Relaxed surfaces of Ni6Sb2Mo2O17 (R32)

Miller indices refer to the conventional cell with roughly a = 5.1 Å, c = 42.2 Å. A slab's termination, or an adsorbate's site, needn't be the most stable one. Unless it was free, the lattice is the bulk crystal's, which may come from another functional.

A (0001) slab (2 Mo, 6 Ni, 17 O and 2 Sb atoms), relaxed in r2SCAN+rVV10+U:
27
Lattice="5.1068 0 0 -2.5534 4.4226 0 0 0 28.5136" pbc="T T F"
O 0 0 7.307
Mo 0 0 8.985
O 0.815 1.494 9.618
O -1.667 2.97 9.618
O 0.852 4.382 9.618
Ni 2.553 1.474 10.647
Ni 0 2.948 10.853
O 1.76 0.084 11.968
O 4.153 1.482 11.968
O 1.746 2.856 11.968
Sb 0 0 12.783
Ni 2.553 1.474 13.356
O 3.63 0 14.257
O 0.738 1.279 14.257
O -1.815 3.144 14.257
Ni 0 2.948 15.158
Sb 0 0 15.731
O -0.807 1.567 16.546
O 1.6 2.94 16.546
O -0.793 4.338 16.546
Ni 2.553 1.474 17.661
Ni 0 2.948 17.867
O 3.406 0.041 18.896
O 0.886 1.453 18.896
O 3.368 2.929 18.896
Mo 0 0 19.529
O 0 0 21.207

A (0001) slab (4 Mo, 12 Ni, 34 O and 4 Sb atoms), relaxed in r2SCAN+rVV10+U with the first 32 atoms held:
54
Lattice="5.1068 0 0 -2.5534 4.4226 0 0 0 42.5115" pbc="T T F"
Ni 2.553 1.474 13.357
O 3.63 0 14.257
O 0.738 1.279 14.257
O -1.815 3.144 14.257
Ni 0 2.948 15.156
Sb 0 0 15.731
O -0.805 1.57 16.543
O 1.596 2.94 16.543
O -0.791 4.335 16.543
Ni 2.553 1.474 17.644
Ni 0 2.948 17.874
O 3.421 0.056 18.877
O 0.891 1.432 18.877
O 3.348 2.935 18.877
Mo 0 0 19.531
O 0 0 21.224
O 0 2.948 21.288
Mo 0 2.948 22.98
O 3.348 0.014 23.635
O 0.891 1.516 23.635
O 3.421 2.893 23.635
Ni 0 0 24.638
Ni 2.553 1.474 24.867
O 1.596 0.008 25.968
O 4.302 1.378 25.968
O 1.762 3.036 25.968
Sb 0 2.948 26.781
Ni 0 0 27.355
O 0.738 1.67 28.255
O -1.476 2.948 28.255
O 0.738 4.227 28.255
Ni 2.553 1.474 29.154
O 0 0 7.307
Mo 0 0 8.985
O 0.815 1.494 9.618
O -1.667 2.97 9.618
O 0.852 4.382 9.618
Ni 2.553 1.474 10.647
Ni 0 2.948 10.853
O 1.76 0.084 11.968
O 4.153 1.482 11.968
O 1.746 2.856 11.968
Sb 0 0 12.783
Sb 0 2.948 29.729
O 1.746 0.093 30.544
O 4.153 1.466 30.544
O 1.761 2.864 30.544
Ni 0 0 31.659
Ni 2.553 1.474 31.865
O 0.815 1.455 32.894
O -1.701 2.989 32.894
O 0.886 4.401 32.894
Mo 0 2.948 33.527
O 0 2.948 35.205
